Relaxed structures from a DFT study of an O vacancy near the interface of HfO2/SiO2 on Si(110)

They can include metastable forms and reference structures, such as a clean host or a free molecule. Learned potentials proposed many of the starting structures, and made any amorphous part.

A periodic cell (H8Hf68O259Si244), relaxed in HSE06:
579
Lattice="10.8885 11.549 0 -10.8885 11.549 0 -0.6497 0.8591 35.8661" pbc="T T T"
Si 2.397 5.867 0.189
Si 2.397 17.417 0.188
Si -2.87 6.013 0.307
Si 1.172 7.921 0.332
Si -4.174 7.992 0.282
Si 6.711 7.991 0.279
Si -8.345 9.872 0.254
Si 2.545 9.873 0.26
Si -2.871 17.563 0.304
Si 1.171 19.47 0.327
Si -2.985 10.055 0.356
Si 7.902 10.054 0.352
Si -4.125 15.526 0.371
Si 6.763 15.525 0.373
Si -4.388 11.947 0.539
Si 6.5 11.946 0.539
Si -2.779 13.614 0.535
Si 8.109 13.612 0.532
Si -8.299 13.701 0.483
Si 2.59 13.701 0.488
Si 1.109 3.956 0.559
Si -9.652 11.788 0.569
Si 1.239 11.787 0.582
Si 1.11 15.505 0.559
Si 3.924 5.981 2.095
Si 3.927 17.53 2.094
Si -5.583 7.926 2.199
Si 5.302 7.926 2.198
Si -7.002 9.816 2.23
Si 3.884 9.817 2.238
Si -1.552 5.999 2.296
Si -0.168 7.936 2.298
Si -1.557 9.875 2.285
Si -5.539 15.635 2.288
Si 5.35 15.635 2.29
Si -1.553 17.548 2.292
Si -0.17 19.484 2.291
Si -1.56 21.422 2.279
Si -1.449 2.116 2.433
Si -5.711 11.772 2.412
Si 5.178 11.772 2.414
Si -6.958 13.745 2.392
Si -1.447 13.665 2.436
Si 3.931 13.745 2.397
Si -0.12 0.188 2.46
Si -0.195 4.075 2.463
Si -0.117 11.739 2.478
Si -0.195 15.625 2.462
Si 2.588 6.01 4.124
Si 2.591 17.559 4.123
Si -2.883 6.019 4.226
Si -4.27 7.917 4.175
Si 1.187 7.915 4.221
Si 6.613 7.916 4.173
Si -8.322 9.815 4.204
Si -2.894 9.833 4.224
Si 2.565 9.818 4.214
Si 7.991 9.83 4.218
Si -4.25 11.756 4.25
Si -4.231 15.642 4.237
Si 6.659 15.643 4.239
Si -2.886 17.568 4.221
Si 1.188 19.462 4.213
Si 1.206 4.112 4.319
Si -9.642 11.754 4.314
Si 1.245 11.757 4.339
Si 6.638 11.756 4.252
Si -8.35 13.728 4.278
Si -2.906 13.69 4.269
Si 2.54 13.729 4.285
Si 7.982 13.689 4.267
Si 1.207 15.662 4.317
Si 3.911 6.004 6.101
Si -5.606 7.918 6.109
Si 5.273 7.918 6.105
Si -6.954 9.837 6.13
Si 3.93 9.842 6.141
Si -5.607 15.636 6.141
Si 5.284 15.637 6.145
Si -1.534 17.562 6.146
Si 3.917 17.554 6.101
Si -1.533 21.382 6.148
Si -0.172 0.216 6.166
Si -1.524 2.153 6.185
Si -0.171 4.093 6.227
Si -1.531 6.014 6.153
Si -0.153 7.922 6.16
Si -1.531 9.839 6.158
Si -5.612 11.773 6.152
Si -0.169 11.77 6.201
Si 5.276 11.774 6.155
Si -6.957 13.71 6.163
Si -1.524 13.705 6.188
Si 3.932 13.711 6.171
Si -0.169 15.643 6.224
Si -0.153 19.466 6.15
Si -4.274 7.921 8.039
Si 6.6 7.92 8.035
Si -9.666 11.77 8.033
Si -2.91 17.563 8.045
Si 1.204 4.08 8.143
Si -2.9 6.014 8.056
Si 2.567 5.998 8.066
Si 1.224 7.94 8.069
Si -8.309 9.849 8.063
Si -2.91 9.843 8.078
Si 7.969 9.836 8.065
Si 2.577 9.86 8.08
Si -4.259 11.782 8.068
Si 1.219 11.778 8.085
Si 6.63 11.782 8.07
Si -8.324 13.71 8.075
Si -2.89 13.707 8.112
Si 2.573 13.711 8.09
Si 7.998 13.708 8.111
Si -4.257 15.628 8.067
Si 1.209 15.63 8.139
Si 6.637 15.63 8.069
Si 2.581 17.543 8.07
Si 1.227 19.479 8.056
Si -1.469 6.035 9.915
Si -1.483 17.579 9.901
Si -0.195 23.307 9.87
Si -1.484 2.154 10.017
Si 3.895 5.97 10.031
Si -5.636 7.919 9.958
Si 5.227 7.924 9.951
Si -0.137 7.957 9.978
Si -6.983 9.853 10.026
Si -1.532 9.858 9.992
Si 3.899 9.869 10.045
Si -5.637 11.784 9.968
Si -0.177 11.765 9.955
Si 5.267 11.787 9.982
Si -7.008 13.718 10.022
Si -1.486 13.704 10.021
Si 3.894 13.718 10.037
Si -5.605 15.617 9.996
Si 5.313 15.609 10.014
Si 3.92 17.512 10.035
Si -0.144 19.496 9.957
Si -1.541 21.395 9.972
Si -0.164 4.103 10.073
Si -0.168 15.654 10.058
Si -2.78 6.044 11.814
Si -4.175 7.918 11.783
Si 6.682 7.917 11.771
Si -9.773 11.759 11.755
Si -4.241 11.807 11.836
Si -4.063 15.626 11.786
Si 6.877 15.613 11.8
Si -2.821 17.593 11.782
Si 1.243 7.908 11.887
Si -2.863 9.878 11.942
Si 8.021 9.854 11.928
Si 1.116 11.771 11.883
Si 6.671 11.807 11.85
Si -8.528 13.746 11.853
Si -2.83 13.66 11.948
Si 2.37 13.752 11.869
Si 1.241 19.444 11.857
Si 2.53 5.971 11.99
Si -8.377 9.871 11.956
Si 2.521 9.882 11.995
Si 8.114 13.638 11.984
Si 2.543 17.52 11.983
Si 1.022 4.098 12.127
Si 1.026 15.651 12.1
Si -5.53 15.686 13.523
Si 5.39 15.696 13.513
Si -5.745 12.011 13.594
Si 5.162 12.023 13.604
Si -7.056 13.922 13.595
Si 3.856 13.939 13.595
Si -5.507 8.045 13.668
Si 5.368 8.03 13.674
Si -6.8 9.954 13.723
Si -0.138 23.265 13.703
Si -1.584 6.047 13.823
Si 4.054 6.034 13.8
Si -0.083 7.872 13.788
Si 4.107 9.96 13.757
Si -0.183 11.814 13.833
Si -1.621 17.586 13.774
Si 4.077 17.592 13.79
Si -0.082 19.359 13.756
Si -1.415 21.252 13.823
Si -1.418 9.757 13.851
Si -1.658 1.917 14.115
Si -1.746 13.521 14.067
Si -0.468 15.582 14.078
Si -0.445 4.019 14.15
O -9.669 11.792 14.685
H -5.024 12.227 14.848
H 5.885 12.287 14.85
H -2.586 6.245 14.906
H -2.588 17.78 14.89
O 6.348 8.332 14.953
O -4.544 8.382 14.953
O 0.952 12.153 15.009
O -7.602 14.359 15.121
O 3.322 14.379 15.123
O 0.839 19.368 15.148
O 0.818 8.008 15.185
O -5.265 15.539 15.19
O 5.664 15.556 15.177
O 3.497 5.502 15.29
O -2.134 9.338 15.284
O 3.537 17.068 15.288
O -2.146 20.878 15.26
O -7.029 9.754 15.353
O 3.87 9.765 15.38
O 8.263 13.027 15.404
O -2.687 13.097 15.383
O 0.264 15.83 15.556
O 0.255 4.231 15.656
Si -6.787 15.608 15.839
Si 4.146 15.626 15.832
Si 7.267 9.231 15.92
Si -3.614 9.253 15.935
O -4.007 10.82 16.12
O 6.849 10.793 16.087
Si -9.661 11.491 16.26
O 0.408 21.658 16.442
Si 0.888 8.738 16.614
O 0.363 10.273 16.613
Si 1.149 11.704 16.551
Si 7.631 12.123 16.619
Si -3.26 12.182 16.617
Si 0.938 20.131 16.557
Si -7.443 9.9 16.883
Si 3.434 9.981 16.896
O 2.701 11.422 16.936
O -8.22 11.321 16.955
O -10.403 12.676 16.998
Si -0.118 15.879 17.114
O 2.444 20.194 17.142
Si -0.126 4.484 17.194
O 2.396 8.764 17.191
O -3.706 8.496 17.341
O 7.185 8.492 17.337
O -1.481 5.365 17.353
O -6.846 15.483 17.427
O 4.099 15.495 17.416
O -1.515 16.672 17.375
O -4.359 12.983 17.518
O 6.561 12.956 17.527
O 8.793 11.61 17.627
O -2.054 11.739 17.611
O -0.045 8.002 17.679
O -0.314 14.382 17.678
O 0.018 19.457 17.669
O -0.468 3.146 18.027
O 1.063 5.232 17.999
O 1.01 16.629 17.992
O -6.363 9.9 18.086
O 4.524 9.951 18.094
Si 0.643 13.207 18.234
Si 0.471 1.901 18.39
O -3.83 5.871 18.632
O -3.839 17.378 18.625
Si -2.242 5.739 18.704
Si -2.254 17.199 18.686
O -8.959 13.833 18.996
O 2.006 13.776 18.953
Si -4.368 13.348 19.101
Si 6.547 13.323 19.113
O -1.897 18.793 19.068
O -1.904 7.315 19.152
Hf -4.027 7.925 19.168
Si -0.407 7.987 19.231
Hf -4.016 19.433 19.153
Si -0.395 19.448 19.209
O -3.565 14.701 19.35
Hf 3.678 15.223 19.313
Hf -7.243 15.252 19.339
O 7.335 14.687 19.358
Hf -1.756 11.13 19.464
Hf 9.136 11.062 19.47
O -0.105 0.974 19.622
Si 1.248 5.532 19.6
O 4.797 7.908 19.645
Si -6.655 9.458 19.64
Si 4.246 9.485 19.641
O -0.03 12.459 19.561
Si 1.203 16.94 19.587
O -6.11 7.883 19.654
O -5.874 13.602 19.741
O 2.834 5.565 19.834
O -3.157 9.619 19.848
O 5.04 13.578 19.751
O 2.784 17.017 19.803
O 7.732 9.564 19.881
O -3.623 12.147 19.942
O -0.5 20.894 19.935
O 0.585 6.969 19.986
O -0.509 9.427 19.957
O 7.29 12.12 19.957
O 0.533 18.379 19.979
O -1.89 4.975 20.086
O -8.144 9.775 20.12
O 2.754 9.786 20.126
O -1.9 16.499 20.102
O 0.578 4.357 20.473
O 0.533 15.758 20.464
O -5.878 16.31 20.503
O 5.024 16.329 20.479
Hf -3.891 4.536 20.719
O -5.639 10.101 20.714
O 5.25 10.122 20.73
Hf -3.904 16.079 20.736
O -4.177 6.712 21.004
Hf -9.273 12.975 21.049
Hf 1.603 13.018 21.038
O -4.187 18.242 21
O -7.893 14.47 21.116
O 3.006 14.481 21.107
Hf 4.48 6.632 21.4
Hf 4.514 18.179 21.422
O 9.058 11.238 21.504
O -1.844 11.292 21.498
Hf 6.927 10.743 21.598
Hf -3.965 10.755 21.575
O -7.708 12.004 21.781
O 3.161 12.026 21.775
Hf -0.79 4.634 21.921
Hf -0.801 16.171 21.923
O 3.091 7.956 22.016
O -10.156 11.166 21.967
O 0.718 11.192 21.983
Hf -6.302 13.631 21.969
Hf 4.588 13.63 21.964
O 3.103 19.493 22.013
O -1.334 7.449 22.095
Hf -8.395 9.97 22.13
Hf 2.486 9.993 22.126
O -4.503 14.586 22.063
O 6.385 14.603 22.061
O -1.352 18.967 22.09
Hf -0.889 9.431 22.213
Hf -0.891 20.944 22.22
O -2.806 5.018 22.512
O -2.82 16.55 22.525
O -3.096 9.204 22.565
O -5.228 11.986 22.616
O 5.657 11.989 22.617
O -3.09 20.738 22.603
O -1.441 2.858 22.698
O -1.449 14.405 22.711
O 1.013 2.127 22.799
O 3.395 5.568 22.78
Hf -3.139 7.115 22.8
O 1.011 13.693 22.813
O 3.417 17.106 22.782
Hf -3.161 18.65 22.806
O 0.951 8.775 22.929
O 0.539 17.071 22.944
O 0.955 20.298 22.923
O 0.513 5.538 22.983
O -5.271 7.377 23.097
O 5.603 7.379 23.087
Hf -0.742 12.411 23.234
Hf 10.143 12.396 23.219
Hf 1.777 6.969 23.439
Hf 1.791 18.497 23.433
O 3.78 10.006 23.748
O -7.136 14.426 23.705
O 3.76 14.419 23.71
Hf 7.576 14.424 23.743
O -7.104 9.994 23.753
O 8.226 12.487 23.843
Hf -3.319 14.424 23.755
O -1.101 10.477 23.878
O -2.657 12.498 23.882
O -1.08 22.015 23.878
O -4.92 16.21 24.453
O 5.98 16.21 24.451
Hf -6.883 16.374 24.517
Hf 4.017 16.365 24.523
Hf -6.005 8.468 24.616
Hf 4.871 8.473 24.606
O -4.608 10.101 24.626
O 6.273 10.103 24.62
Hf -5.925 11.65 24.565
Hf 4.961 11.658 24.566
O -2.556 6.708 24.746
Hf -8.983 13.828 24.719
Hf 1.909 13.829 24.722
O -2.56 18.235 24.745
O 3.326 7.094 24.823
O -4.84 13.392 24.803
O 6.062 13.391 24.801
O 3.337 18.635 24.822
O -10.693 12.684 24.991
O 0.199 12.682 25.004
O -7.763 12.312 25.241
O 3.126 12.311 25.248
O 2.085 4.26 25.255
O 2.092 15.809 25.255
O 0.688 18.321 25.341
O 0.684 6.792 25.355
Hf -2.613 10.53 25.402
Hf 8.272 10.507 25.388
O -2.938 3.495 25.639
O -2.949 15.044 25.649
Hf -3.738 5.425 26.005
O -5.024 7.065 25.995
O -1.206 9.191 25.988
Hf -3.751 16.973 26.011
O -5.031 18.616 25.988
O -1.219 20.711 25.973
Hf -1.094 7.318 26.114
Hf -1.091 18.841 26.105
O 8.901 11.995 26.443
O -1.988 12.009 26.469
O 3.89 5.396 26.644
O -6.387 9.207 26.583
O 4.497 9.211 26.578
O -5.657 11.785 26.626
O 5.236 11.788 26.627
O 3.897 16.942 26.647
Hf -4.455 13.873 26.746
Hf 6.442 13.877 26.741
Hf 1.752 5.661 26.79
Hf 1.759 17.208 26.791
O -9.293 13.587 26.87
O 1.6 13.59 26.878
Hf -10.989 12.059 27.035
Hf -0.097 12.063 27.049
O -3.533 9.858 27.076
O 7.355 9.853 27.069
O -6.484 14.095 27.209
O 4.411 14.098 27.205
O -2.305 6.12 27.32
O -2.307 17.661 27.32
Hf 4.448 7.323 27.448
O -9.159 10.819 27.361
O 1.733 10.823 27.371
Hf -7.647 12.336 27.4
Hf 3.246 12.339 27.403
O -4.661 15.802 27.412
O 6.236 15.805 27.406
Hf -6.433 7.319 27.453
O 0.142 4.671 27.567
O 2.435 7.527 27.6
O 0.148 16.218 27.567
O 2.44 19.075 27.596
Hf -5.186 10.195 27.906
Hf 5.703 10.194 27.9
O -0.138 7.417 27.982
O -0.133 18.958 27.972
Hf 1.116 9.031 28.272
Hf 1.116 20.575 28.265
Hf -6.494 15.725 28.423
Hf 4.403 15.723 28.423
O -0.432 1.754 28.46
O 2.455 4.542 28.462
O -0.49 10.456 28.492
O -4.057 13.133 28.503
O 6.839 13.144 28.5
O -0.422 13.305 28.478
O 2.463 16.093 28.465
O -0.493 22 28.48
Hf 1.03 3.039 28.689
Hf 1.039 14.59 28.695
O -5.558 8.493 28.928
O 5.326 8.494 28.923
Hf -1.121 5.672 28.978
O -6.613 11.423 29.005
O 4.283 11.424 29.006
Hf -1.12 17.216 28.977
O -5.991 17.604 29.022
O 4.905 17.601 29.026
O -8.267 13.371 29.255
O 2.632 13.373 29.259
O -2.634 4.617 29.726
O -2.829 11.276 29.699
O 8.06 11.279 29.688
O -2.631 16.16 29.724
Si -1.355 22.196 29.849
Si -1.355 10.645 29.859
Si -3.577 12.685 29.967
Si 7.317 12.69 29.962
O 0.192 4.333 30.13
O 1.75 8.955 30.074
O 0.196 15.886 30.132
O 1.747 20.499 30.069
O -6.218 14.835 30.325
O 4.675 14.835 30.327
O -1.615 9.177 30.379
O -1.615 20.731 30.378
O -1.167 6.736 30.647
Hf -5.528 7.222 30.629
Hf 5.358 7.225 30.624
Hf -6.793 12.678 30.577
Hf 4.102 12.678 30.581
O -2.562 13.733 30.629
O 8.332 13.737 30.625
O -1.169 18.287 30.64
O -0.451 11.5 30.883
O -4.869 12.444 30.895
O 6.027 12.448 30.893
O -0.451 23.056 30.868
O -3.666 7.585 31.015
O -3.668 19.136 31.007
Si -2.718 3.737 31.067
Si -2.719 15.283 31.067
Si -2.102 7.906 31.215
Si -2.105 19.457 31.209
O -6.898 8.387 31.378
O 3.992 8.39 31.382
Si 2.4 8.49 31.497
Si 2.398 20.034 31.492
O 0.433 2.322 31.657
Si 0.051 3.902 31.704
O 0.434 13.871 31.653
Si 0.051 15.451 31.704
Si -5.698 15.594 31.716
Si 5.193 15.593 31.719
O -6.046 17.143 31.695
O 4.846 17.142 31.699
O 1.79 7.052 31.922
O -4.102 15.445 31.873
O 6.789 15.442 31.877
O 1.789 18.597 31.918
O -1.501 4.08 32.104
O -7.599 11.785 32.124
O 3.297 11.786 32.13
Si -11.106 12.454 32.137
Si -0.213 12.456 32.144
O -1.502 15.627 32.102
O 1.096 4.672 32.661
O 2.002 9.524 32.659
O 1.095 16.218 32.665
O 2.001 21.068 32.654
O -1.917 8.311 32.77
O -6.459 14.676 32.836
O 4.429 14.676 32.838
O -1.921 19.858 32.766
O 9.287 12.664 32.941
O -1.594 12.67 32.95
Si -8.607 11.03 33.137
Si 2.287 11.034 33.144
O -10.028 11.786 33.117
O 0.869 11.796 33.126
Si 1.284 6.204 33.187
Si 1.283 17.752 33.186
O -0.182 6.626 33.685
O -0.184 18.174 33.68
Si -1.312 7.679 34.102
Si -1.314 19.227 34.097
O 2.267 6.42 34.48
Si -1.92 12.714 34.523
Si 8.967 12.713 34.515
Si -6.527 14.632 34.463
Si 4.36 14.632 34.464
O 2.266 17.97 34.478
O -8.144 10.938 34.701
O 2.748 10.939 34.708
O -2.464 6.892 34.914
O -2.711 11.35 34.917
O 8.178 11.348 34.915
O -2.736 14.056 34.942
O 8.151 14.054 34.939
O -8.068 14.642 34.949
O -2.465 18.442 34.912
H -5.722 8.821 34.955
O -0.631 8.836 35.006
H 5.163 8.819 34.953
O -5.847 13.265 35.019
O 5.041 13.265 35.02
O 2.82 14.64 34.952
O -5.765 15.978 34.969
O 5.122 15.979 34.971
O -0.631 20.386 35
O -0.504 1.266 35.242
H -0.487 4.638 35.29
O -0.509 12.811 35.261
H -0.483 16.186 35.288
